Relaxed structures from a DFT study of these cases:
- a (110) superlattice of rock-salt SrO and BaO; 2 and 2 cation planes in turn, stress-free
- rock-salt BaO; stress-free

They can include metastable forms, forms that only their symmetry keeps from distorting, and reference structures, such as a clean host or a free molecule. Many lattices were held, and may come from another functional. Learned potentials proposed many of the starting structures, and made any amorphous part.

A crystal, started in the rock salt structure (BaSrO2), relaxed in PBEsol with the lattice free:
{"group": "Pmmn", "origin": 2, "cell": {"a": 3.733, "b": 5.316, "c": 7.553}, "sites": [["Ba", "2a", 0.25, 0.25, 0.6303], ["O", "2b", 0.25, 0.75, 0.1145], ["O", "2b", 0.25, 0.75, 0.645], ["Sr", "2a", 0.25, 0.25, 0.1186]]}

A crystal, started in the rock salt structure (BaSrO2), relaxed in r2SCAN+rVV10 with the lattice free:
{"group": "Pmmn", "origin": 2, "cell": {"a": 3.747, "b": 5.338, "c": 7.591}, "sites": [["Ba", "2a", 0.25, 0.25, 0.6302], ["O", "2b", 0.25, 0.75, 0.1135], ["O", "2b", 0.25, 0.75, 0.6453], ["Sr", "2a", 0.25, 0.25, 0.1183]]}

A crystal, started in the rock salt structure (BaSrO2), relaxed in LDA with the lattice free:
{"group": "Pmmn", "origin": 2, "cell": {"a": 3.69, "b": 5.255, "c": 7.48}, "sites": [["Ba", "2a", 0.25, 0.25, 0.6296], ["O", "2b", 0.25, 0.75, 0.1149], ["O", "2b", 0.25, 0.75, 0.647], ["Sr", "2a", 0.25, 0.25, 0.118]]}
